Relaxed structures: monolayer PtSe2 on Rh(110)

The learned potential PET-MAD placed the sheet on the contact. DFT then relaxed the sheet and the contact's outer planes.

The sheet on a slab of the contact (Pt6Rh42Se12), relaxed in r2SCAN+rVV10:
60
Lattice="3.6844 0 0 0 19.1449 0 0 0 25.6112" pbc="T T F"
Rh 1.842 1.368 7.017
Rh 1.842 4.103 7.017
Rh 1.842 6.838 7.017
Rh 1.842 9.573 7.017
Rh 1.842 12.308 7.017
Rh 1.842 15.042 7.017
Rh 1.842 17.777 7.017
Rh 0 0 8.233
Rh 0 2.735 8.233
Rh 0 5.47 8.233
Rh 0 8.205 8.233
Rh 0 10.94 8.233
Rh 0 13.675 8.233
Rh 0 16.41 8.233
Rh 1.842 1.368 9.584
Rh 1.842 4.103 9.584
Rh 1.842 6.838 9.584
Rh 1.842 9.573 9.584
Rh 1.842 12.308 9.584
Rh 1.842 15.042 9.584
Rh 1.842 17.777 9.584
Rh 0 0 10.968
Rh 0 2.735 10.968
Rh 0 5.47 10.968
Rh 0 8.205 10.968
Rh 0 10.94 10.968
Rh 0 13.675 10.968
Rh 0 16.41 10.968
Rh 1.845 1.366 12.286
Rh 1.842 4.102 12.281
Rh 1.837 6.842 12.27
Rh 1.85 9.579 12.261
Rh 1.834 12.305 12.261
Rh 1.852 15.037 12.265
Rh 1.834 17.774 12.28
Rh 3.606 2.747 13.604
Rh 0.062 5.505 13.578
Rh 3.658 8.225 13.566
Rh 0.008 10.943 13.601
Rh 0.018 13.675 13.592
Rh 3.64 16.38 13.572
Rh 0.064 19.12 13.594
Se 0.831 12.332 15.52
Se 2.733 9.063 15.63
Se 2.796 15.621 15.701
Se 0.813 5.851 15.818
Se 0.799 18.771 15.848
Se 2.787 2.737 15.869
Pt 2.725 11.269 16.9
Pt 0.855 8.047 17.023
Pt 0.887 14.472 16.995
Pt 0.887 1.689 17.223
Pt 2.701 4.853 17.184
Pt 2.698 17.663 17.157
Se 0.882 10.223 18.258
Se 2.734 13.35 18.258
Se 2.688 7.048 18.419
Se 0.855 16.553 18.437
Se 2.734 0.63 18.56
Se 0.858 3.831 18.558

The sheet on a slab of the contact (Pt6Rh49Se12), relaxed in r2SCAN+rVV10:
67
Lattice="3.6844 0 0 0 19.1449 0 0 0 26.9767" pbc="T T F"
Rh 0 0 7.022
Rh 0 2.735 7.022
Rh 0 5.47 7.022
Rh 0 8.205 7.022
Rh 0 10.94 7.022
Rh 0 13.675 7.022
Rh 0 16.41 7.022
Rh 1.842 1.368 8.256
Rh 1.842 4.103 8.256
Rh 1.842 6.838 8.256
Rh 1.842 9.573 8.256
Rh 1.842 12.308 8.256
Rh 1.842 15.042 8.256
Rh 1.842 17.777 8.256
Rh 0 0 9.601
Rh 0 2.735 9.601
Rh 0 5.47 9.601
Rh 0 8.205 9.601
Rh 0 10.94 9.601
Rh 0 13.675 9.601
Rh 0 16.41 9.601
Rh 1.842 1.368 10.967
Rh 1.842 4.103 10.967
Rh 1.842 6.838 10.967
Rh 1.842 9.573 10.967
Rh 1.842 12.308 10.967
Rh 1.842 15.042 10.967
Rh 1.842 17.777 10.967
Rh 0 0 12.292
Rh 0 2.735 12.292
Rh 0 5.47 12.292
Rh 0 8.205 12.292
Rh 0 10.94 12.292
Rh 0 13.675 12.292
Rh 0 16.41 12.292
Rh 1.833 1.383 13.626
Rh 1.857 4.091 13.63
Rh 1.83 6.833 13.633
Rh 1.854 9.569 13.647
Rh 1.838 15.041 13.642
Rh 1.849 17.784 13.63
Rh 1.841 12.306 13.65
Rh 3.681 -0.002 14.946
Rh 3.672 5.471 14.949
Rh 3.656 16.433 14.944
Rh 0.002 2.742 15.021
Rh 0.04 8.181 14.955
Rh 3.636 10.931 14.973
Rh 0.051 13.692 14.974
Se 0.914 1.082 16.898
Se 2.85 4.305 16.915
Se 0.878 7.566 17.113
Se 2.823 16.964 17.105
Se 2.854 10.701 17.216
Se 0.885 13.817 17.21
Pt 2.801 0.036 18.289
Pt 0.945 3.241 18.281
Pt 2.781 6.424 18.398
Pt 0.959 9.613 18.537
Pt 0.944 15.967 18.476
Pt 2.777 12.786 18.565
Se 2.786 2.159 19.596
Se 0.941 5.314 19.67
Se 0.968 18.173 19.683
Se 2.799 8.523 19.839
Se 0.936 11.736 19.915
Se 2.782 14.952 19.86
